Relaxed surfaces of Ga3AlO6 (Pna21)

Miller indices refer to the conventional cell with roughly a = 5.0 Å, b = 8.5 Å, c = 9.2 Å. A slab's termination, or an adsorbate's site, needn't be the most stable one. Unless it was free, the lattice is the bulk crystal's, which may come from another functional.

A (010) slab (8 Al, 24 Ga and 48 O atoms), relaxed in r2SCAN+rVV10:
80
Lattice="4.957 0 0 0 9.1681 0 0 0 31.3863" pbc="T T F"
O 2.304 1.068 6.818
O 4.606 8.126 6.976
Ga 1.055 9.112 7.424
Ga 3.218 1.871 8.113
Al 3.817 7.444 8.329
O 0.036 1.427 8.373
O 2.971 3.755 8.368
O 2.047 7.768 8.53
O 4.864 5.818 8.649
Ga 1.448 4.728 8.687
O 2.545 1.274 9.809
O 4.474 8.104 9.856
Ga 0.814 1.81 9.982
O 0.639 3.654 10.012
Ga 3.936 4.663 10.013
O 2.324 5.748 10.039
Al 1.109 7.199 10.093
Ga 3.412 0.019 10.983
O 0.12 5.883 11.269
O 1.791 8.313 11.346
O 3.205 3.669 11.439
O 4.804 1.302 11.468
Ga 1.574 4.574 11.764
Ga 0.944 0.155 12.733
Al 3.991 2.621 12.74
Ga 4.089 6.475 12.685
O 4.192 8.321 12.738
O 2.536 1.307 12.947
O 0.665 3.455 12.912
O 2.374 5.919 12.864
O 0.045 1.327 14.088
O 3.155 3.441 14.178
Ga 3.41 0.146 14.313
Al 1.507 2.64 14.342
O 4.851 5.928 14.266
O 1.681 8.322 14.322
Ga 1.61 6.475 14.433
Ga 4.06 4.552 15.338
O 2.304 1.314 15.559
O 0.782 3.744 15.652
O 4.175 8.328 15.734
O 2.653 5.898 15.827
Ga 0.897 9.136 16.049
Ga 3.347 1.891 16.953
Al 3.45 7.224 17.045
O 0.106 1.344 17.12
O 3.276 3.738 17.064
Ga 1.547 4.73 17.073
O 1.802 8.025 17.208
O 4.912 5.911 17.299
O 2.421 5.891 18.439
O 2.583 1.335 18.522
O 4.292 8.039 18.475
O 0.765 3.737 18.648
Al 0.966 7.205 18.647
Ga 0.869 1.891 18.701
Ga 4.013 4.739 18.653
Ga 3.383 9.158 19.622
O 0.153 5.886 19.919
O 1.752 8.253 19.947
O 3.166 3.729 20.04
O 4.837 1.299 20.117
Ga 1.545 4.603 20.404
O 2.633 1.164 21.348
Al 3.848 2.615 21.294
Ga 1.021 0.079 21.374
Ga 4.143 6.394 21.404
O 4.318 8.238 21.375
O 0.483 3.52 21.53
O 2.412 5.858 21.577
Ga 3.509 0.144 22.7
O 0.093 1.234 22.737
O 2.91 3.184 22.857
O 4.921 6.011 23.014
O 1.986 8.339 23.019
Al 1.14 2.86 23.058
Ga 1.739 6.455 23.273
Ga 3.902 4.528 23.962
O 0.351 3.542 24.411
O 2.653 5.652 24.568

A (102) slab (16 Al, 48 Ga and 96 O atoms), relaxed in r2SCAN+rVV10 with the first 68 atoms held:
160
Lattice="8.6079 0 0 0 13.5034 0 0 0 28.4958" pbc="T T F"
Ga 2.943 0.054 11.218
Ga 8.254 0.154 11.377
O 1.365 1.287 11.442
O 4.351 1.296 11.429
O 7.091 1.574 11.57
Ga 7.321 10.517 11.669
O 0.047 7.402 12.027
O 5.669 7.415 12.018
O 2.787 7.521 12.314
Al 1.354 8.686 12.348
O 8.493 3.663 12.542
Ga 5.665 5.469 12.455
Ga 0.354 5.619 12.567
O 2.724 10.304 12.637
O 5.746 10.331 12.591
Al 5.658 1.516 12.734
O 2.862 3.449 12.711
O 5.884 3.498 12.688
Ga 1.287 2.516 12.824
O 0.115 10.146 12.79
Ga 1.361 11.738 12.901
Ga 4.658 11.838 13.06
O 2.939 12.97 13.125
O 8.561 12.98 13.112
O 5.821 13.257 13.253
Ga 5.591 8.697 13.352
O 4.257 5.582 13.71
O 7.243 5.595 13.701
O 1.517 5.701 13.997
Al 2.95 6.866 14.03
Ga 7.247 3.649 14.138
O 4.419 1.843 14.225
Ga 3.95 3.8 14.25
O 1.58 8.484 14.32
O 7.166 8.511 14.273
O 1.442 1.63 14.394
O 7.028 1.678 14.37
Al 7.254 13.199 14.417
Ga 3.017 0.696 14.507
O 4.189 8.327 14.473
Ga 2.943 9.918 14.584
Ga 8.254 10.018 14.743
O 1.365 11.151 14.808
O 4.351 11.161 14.795
O 7.091 11.438 14.936
Ga 7.321 6.878 15.034
O 0.047 3.762 15.393
O 5.669 3.776 15.384
O 2.787 3.881 15.68
Al 1.354 5.046 15.713
Ga 5.665 1.829 15.82
O 8.493 0.023 15.908
Ga 0.354 1.98 15.932
O 2.724 6.665 16.002
O 5.746 6.692 15.956
Al 5.658 11.38 16.1
O 2.862 13.313 16.076
O 5.884 13.362 16.053
O 0.115 6.507 16.156
Ga 1.287 12.38 16.19
Ga 1.361 8.098 16.267
Ga 4.658 8.198 16.426
O 2.939 9.331 16.49
O 8.561 9.341 16.477
O 5.821 9.618 16.619
Ga 5.591 5.058 16.717
O 4.257 1.942 17.075
O 7.243 1.956 17.067
O 7.278 12.835 6.833
O 7.601 2.368 7.207
O 6.64 8.724 7.581
Ga 7.244 11.301 7.671
O 0.952 4.933 7.795
Ga 7.328 0.774 7.951
Ga 8.134 3.863 8.033
O 6.804 5.304 8.058
Al 7.112 7.081 8.072
O 0.207 10.888 8.478
O 5.729 11.05 8.664
O 0.068 7.436 8.899
O 5.671 0.588 9.004
O 2.706 11.143 9.027
Ga 1.448 6.032 9.114
O 2.988 6.934 9.134
Ga 5.64 9.215 9.076
O 0.111 0.263 9.218
Al 1.458 12.339 9.193
O 2.623 0.372 9.329
Ga 0.41 9.252 9.291
O 5.961 7.097 9.476
Ga 1.412 1.844 9.598
Al 5.825 5.193 9.61
Ga 4.656 2.01 9.745
O 3.013 3 9.665
O 8.601 3.076 9.747
O 5.89 3.396 9.806
Ga 5.522 12.455 9.877
O 4.294 9.149 10.302
O 7.298 9.241 10.317
O 1.582 9.286 10.65
Al 3.039 10.443 10.587
Ga 3.735 7.363 10.73
O 4.432 5.403 10.844
O 7.12 12.164 10.837
O 1.43 5.299 10.914
Ga 7.205 7.375 10.928
Ga 2.948 4.274 11.049
O 7.076 5.298 10.993
O 1.385 12.22 11.039
Al 7.322 3.293 11.055
O 4.187 11.98 11.087
O 1.537 1.997 17.333
Al 2.943 3.244 17.394
Ga 7.306 0.009 17.53
Ga 3.95 0.163 17.534
O 1.638 4.803 17.607
O 4.379 11.724 17.575
O 7.15 4.875 17.657
O 1.457 11.522 17.733
O 6.955 11.553 17.732
Al 7.293 9.618 17.827
Ga 2.978 10.544 17.822
O 4.212 4.672 17.868
Ga 2.932 6.248 17.952
O 4.29 7.555 18.145
Ga 8.208 6.393 18.245
O 1.33 7.566 18.2
Ga 7.339 3.261 18.474
O 7.108 7.889 18.472
O 5.783 0.093 18.831
O 0.03 0.043 18.882
O 2.845 0.234 18.966
Al 1.337 1.427 19.119
Ga 5.589 11.646 19.088
O 2.684 3.018 19.309
O 8.43 10.099 19.287
Al 5.559 7.717 19.449
O 2.704 9.717 19.392
O 5.632 9.76 19.408
Ga 0.634 11.826 19.41
O 0.152 2.815 19.48
Ga 1.282 4.379 19.469
O 5.848 3.061 19.574
Ga 1.054 8.79 19.645
O 0.07 5.634 19.824
O 2.89 5.702 19.882
Ga 5.437 1.401 20.025
Ga 4.667 4.648 20.027
O 5.696 6.092 20.045
Ga 4.106 9.957 20.552
O 4.384 11.793 20.568
Al 2.943 13.159 20.671
O 1.704 11.934 20.827
Ga 2.903 7.166 20.938
O 1.77 1.167 20.992
O 4.411 8.197 21.024
Ga 3.051 2.435 21.171
O 4.274 0.907 21.259
O 1.439 8.086 21.261
O 4.005 3.863 21.578

A (010) slab (12 Al, 36 Ga and 72 O atoms), relaxed in r2SCAN+rVV10 with the first 46 atoms held:
120
Lattice="4.957 0 0 0 9.1681 0 0 0 39.9943" pbc="T T F"
Ga 4.081 4.528 15.339
O 2.296 1.291 15.578
O 0.799 3.714 15.646
O 4.158 8.299 15.74
O 2.661 5.875 15.808
Ga 0.876 9.112 16.047
Ga 3.329 1.862 16.98
Al 3.433 7.191 17.047
O 0.089 1.312 17.135
O 3.293 3.712 17.058
Ga 1.568 4.713 17.054
O 1.787 8.007 17.21
O 4.92 5.88 17.273
O 2.441 5.88 18.417
O 4.266 8.007 18.481
O 2.567 1.312 18.555
O 0.815 3.712 18.632
Ga 4.047 4.713 18.636
Al 0.954 7.191 18.643
Ga 0.851 1.862 18.71
Ga 3.355 9.112 19.643
O 0.183 5.875 19.882
O 3.277 3.714 20.044
O 1.68 8.299 19.95
O 4.774 1.291 20.112
Ga 1.602 4.528 20.351
Ga 4.106 6.446 21.284
Ga 0.911 0.129 21.358
Al 4.003 2.607 21.351
O 2.39 5.896 21.439
O 4.142 8.296 21.362
O 0.691 3.423 21.514
O 2.516 1.296 21.577
O 0.037 1.296 22.721
O 3.17 3.423 22.785
Ga 3.389 0.129 22.94
Al 1.524 2.607 22.947
O 4.868 5.896 22.859
O 1.664 8.296 22.936
Ga 1.628 6.446 23.014
Ga 4.081 4.528 23.947
O 2.296 1.291 24.186
O 0.799 3.714 24.254
O 4.158 8.299 24.348
O 2.661 5.875 24.416
Ga 0.876 9.112 24.655
O 2.3 1.046 6.822
O 4.603 8.101 6.98
Ga 1.052 9.088 7.428
Ga 3.215 1.846 8.117
Al 3.815 7.416 8.331
O 0.033 1.402 8.378
O 2.97 3.73 8.369
O 2.045 7.747 8.533
O 4.861 5.789 8.645
Ga 1.448 4.704 8.686
O 2.542 1.249 9.813
O 4.473 8.076 9.859
Ga 0.811 1.786 9.987
O 0.641 3.63 10.015
Ga 3.936 4.637 10.011
O 2.326 5.726 10.034
Al 1.11 7.176 10.097
Ga 3.411 9.16 10.983
O 0.123 5.86 11.266
O 3.207 3.645 11.44
O 1.787 8.293 11.35
O 4.799 1.278 11.472
Ga 1.574 4.547 11.763
Ga 0.938 0.132 12.739
Al 3.993 2.6 12.744
Ga 4.09 6.452 12.681
O 4.184 8.299 12.74
O 0.67 3.426 12.911
O 2.375 5.898 12.854
O 2.527 1.291 12.965
O 0.042 1.297 14.097
O 3.165 3.42 14.181
Ga 3.401 0.125 14.323
Al 1.52 2.611 14.34
O 4.857 5.902 14.257
O 1.673 8.3 14.324
Ga 1.614 6.453 14.422
Ga 3.343 1.869 25.572
O 0.1 1.318 25.737
O 3.284 3.715 25.67
Ga 1.556 4.709 25.671
Al 3.437 7.195 25.654
O 1.792 8.004 25.813
O 4.915 5.881 25.897
O 2.43 5.875 27.029
O 2.582 1.313 27.141
O 4.287 8.01 27.083
Ga 0.867 1.868 27.313
O 0.773 3.715 27.254
Ga 4.019 4.716 27.255
Al 0.964 7.184 27.251
Ga 3.383 9.131 28.231
O 0.158 5.862 28.522
O 3.17 3.709 28.644
O 1.75 8.229 28.555
O 4.834 1.276 28.728
Ga 1.546 4.576 29.012
Al 3.847 2.592 29.897
Ga 1.021 0.053 29.983
O 2.631 1.142 29.96
Ga 4.146 6.37 30.008
O 4.316 8.214 29.98
O 0.484 3.492 30.136
O 2.415 5.833 30.181
Ga 3.509 0.119 31.308
O 0.096 1.205 31.349
O 2.912 3.163 31.461
O 4.924 5.986 31.616
O 1.987 8.314 31.625
Al 1.142 2.832 31.663
Ga 1.742 6.43 31.877
Ga 3.905 4.504 32.566
O 0.354 3.517 33.015
O 2.658 5.63 33.173
